Relaxed structures: P63/mmc AlTi4N3(0001) on Fd-3m YRh2(111)

3 cells of AlTi4N3(0001) on 1 of YRh2(111), with [01-10] along [10-1]; the film is strained by +2.5% and +2.5% in the plane and −1.5% along its normal. The learned potential PET-MAD placed the film on the substrate, for up to three pairs of terminations. DFT then relaxed up to 6 Å on each side of the interface, with the rest of the substrate held and the rest of the film rigid, and the same atoms of each slab alone.

The interface (3 Al, 9 N, 12 Rh, 12 Ti and 6 Y atoms), relaxed in r2SCAN+rVV10:
42
Lattice="5.2905 0 0 -2.6452 4.5817 0 0 0 35.84" pbc="T T F"
Rh 1.311 0.756 6.891
Rh 3.977 0.752 6.887
Rh 2.642 3.064 6.89
Y -0.003 3.051 8.058
Rh 2.647 1.525 8.965
Y 2.644 4.578 9.41
Rh -1.303 2.3 11.053
Rh 1.306 2.297 11.056
Rh 0.001 4.558 11.053
Y 0 0 12.691
Rh 0.004 3.052 13.25
Y 2.65 1.524 13.661
Rh -0.002 1.519 15.396
Rh -1.323 3.822 15.398
Rh 1.331 3.817 15.397
Y 2.642 1.529 16.843
Rh -2.644 4.581 17.67
Y -0.001 3.055 17.922
Al 3.948 0.711 19.742
Al 1.287 0.808 19.743
Al 2.697 3.065 19.743
Ti 0.007 3.055 21.733
Ti 2.65 1.527 22.017
Ti -2.64 4.581 22.053
N -0.872 1.547 23.065
N 1.749 3.049 23.065
N -0.861 4.569 23.066
Ti 0.874 1.556 24.254
Ti -1.728 3.053 24.254
Ti 0.868 4.556 24.255
N 0.006 0.002 25.482
N 2.651 1.529 25.482
N 0.006 3.056 25.482
Ti 1.767 0.004 26.704
Ti -0.878 1.531 26.704
Ti 1.767 3.058 26.704
N 3.529 0.003 27.904
N 0.884 1.53 27.904
N -1.761 3.057 27.904
Ti 2.646 1.526 28.987
Ti 0.001 3.053 28.987
Ti -2.644 4.58 28.987

The strained slab of P63/mmc AlTi4N3(0001) alone (3 Al, 9 N and 12 Ti atoms), relaxed in r2SCAN+rVV10:
24
Lattice="5.2905 0 0 -2.6452 4.5817 0 0 0 22.4" pbc="T T F"
Al 0.884 1.524 6.585
Al 3.528 3.051 6.584
Al 0.883 4.579 6.585
Ti 2.645 1.523 8.769
Ti 0 3.05 8.768
Ti 2.645 4.577 8.768
N 1.766 0.002 9.902
N -0.879 1.529 9.901
N 1.766 3.056 9.902
Ti 3.53 0.003 11.097
Ti 0.885 1.53 11.097
Ti -1.761 3.057 11.097
N 0.003 0.003 12.309
N 2.648 1.53 12.309
N 0.003 3.057 12.309
Ti 1.764 0.005 13.53
Ti -0.881 1.532 13.53
Ti 1.764 3.059 13.53
N 3.526 0.004 14.731
N 0.881 1.531 14.731
N -1.764 3.058 14.731
Ti 5.289 0 15.814
Ti 2.643 1.527 15.814
Ti -0.002 3.054 15.814

The interface (3 Al, 9 N, 12 Rh, 12 Ti and 6 Y atoms), relaxed in r2SCAN+rVV10:
42
Lattice="5.2905 0 0 -2.6452 4.5817 0 0 0 38.4" pbc="T T F"
Y 0.018 3.054 7.474
Rh 1.309 0.745 8.861
Rh 3.999 0.751 8.87
Rh 2.653 3.078 8.864
Y 0.001 3.056 10.6
Rh 2.645 1.528 10.942
Y -0.001 0 11.55
Rh 2.645 0 13.17
Rh -1.323 2.291 13.17
Rh 1.323 2.291 13.17
Y -0.001 0.002 14.829
Rh -0.002 3.056 15.311
Y 2.646 1.529 15.834
Rh 0.05 1.534 17.462
Rh -1.343 3.774 17.457
Rh 1.286 3.857 17.465
Y 2.645 1.525 18.985
Rh 0.003 0.006 19.721
Ti 3.606 0.013 21.672
Ti 0.86 1.458 21.674
Ti 3.49 3.111 21.673
N 1.775 0.002 22.801
N 4.405 1.527 22.8
N 1.77 3.044 22.799
Ti 0.007 0.002 24.004
Ti 2.654 1.527 23.986
Ti 0.003 3.055 23.981
N 0.886 1.531 25.231
N -1.753 3.05 25.23
N 0.881 4.577 25.23
Ti 4.41 1.524 26.45
Ti 1.765 3.051 26.45
Ti -0.881 4.578 26.45
N 2.649 1.523 27.63
N 0.003 3.05 27.63
N -2.642 4.577 27.63
Ti 0.885 1.522 28.753
Ti -1.76 3.049 28.753
Ti 0.885 4.577 28.753
Al -0.869 1.517 30.951
Al 1.776 3.044 30.951
Al -0.869 4.572 30.951

The strained slab of P63/mmc AlTi4N3(0001) alone (3 Al, 9 N and 12 Ti atoms), relaxed in r2SCAN+rVV10:
24
Lattice="5.2905 0 0 -2.6452 4.5817 0 0 0 22.4" pbc="T T F"
Ti 3.531 0.001 6.576
Ti 0.885 1.529 6.576
Ti -1.76 3.056 6.576
N 1.767 0.001 7.654
N -0.879 1.528 7.654
N 1.767 3.055 7.654
Ti 0.005 0.004 8.861
Ti 2.65 1.531 8.861
Ti 0.005 3.058 8.861
N 3.531 0.002 10.103
N 0.886 1.53 10.103
N -1.76 3.057 10.103
Ti 1.766 0.002 11.312
Ti -0.879 1.529 11.312
Ti 1.766 3.056 11.312
N 0.005 0.001 12.492
N 2.65 1.528 12.492
N 0.005 3.055 12.492
Ti 3.532 0 13.615
Ti 0.887 1.527 13.615
Ti -1.759 3.055 13.615
Al -0.867 1.522 15.813
Al 1.778 3.049 15.813
Al -0.867 4.577 15.813

The interface (3 Al, 9 N, 12 Rh, 12 Ti and 6 Y atoms), relaxed in r2SCAN+rVV10:
42
Lattice="5.2905 0 0 -2.6452 4.5817 0 0 0 36" pbc="T T F"
Rh 0.01 0.001 6.55
Y 0 3.045 7.002
Rh 1.336 0.755 8.608
Rh 3.96 0.768 8.602
Rh 2.638 3.037 8.597
Y 0 3.05 10.243
Rh 2.647 1.525 10.781
Y 2.645 4.577 11.267
Rh 2.645 0 12.938
Rh -1.323 2.291 12.938
Rh 1.323 2.291 12.938
Y 0.003 0.032 14.457
Rh 0.031 3.046 15.144
Y 2.724 1.592 15.525
Rh 1.55 3.968 17.265
Y -1.117 3.874 17.608
Rh 0.231 1.627 18.04
Rh 2.864 1.591 18.326
Ti 1.602 3.861 20.069
Ti 1.576 0.863 20.288
Ti -1.029 2.325 20.299
N -0.161 3.884 21.339
N -0.2 0.801 21.364
N 2.454 2.365 21.376
Ti 3.341 0.804 22.534
Ti 0.704 2.384 22.543
Ti -1.964 3.879 22.54
N 1.576 0.825 23.783
N -1.067 2.353 23.783
N 1.578 3.882 23.779
Ti -0.187 0.823 25
Ti 2.458 2.35 25
Ti -0.187 3.878 25
N 3.342 0.822 26.18
N 0.697 2.35 26.18
N -1.948 3.877 26.18
Ti 1.579 0.822 27.302
Ti -1.067 2.349 27.302
Ti 1.579 3.876 27.302
Al -0.175 0.816 29.501
Al 2.47 2.344 29.501
Al -0.175 3.871 29.501
